Relaxed structures from a DFT study of a free-standing 0.67 nm thick (110) film of Mo (Im-3m); 3 atomic layers

They can include metastable forms, forms that only their symmetry keeps from distorting, and reference structures, such as a clean host or a free molecule. Many lattices were held, and may come from another functional.

A film (3 Mo atoms), relaxed in PBEsol:
3
Lattice="2.7315 0 0 -0.9105 2.5753 0 0 0 19.5" pbc="T T F"
Mo 0 0 7.638
Mo 0.911 1.288 9.75
Mo 0 0 11.862

A film (3 Mo atoms), relaxed in r2SCAN:
3
Lattice="2.7315 0 0 -0.9105 2.5753 0 0 0 19.5" pbc="T T F"
Mo 0 0 7.603
Mo 0.911 1.288 9.75
Mo 0 0 11.897
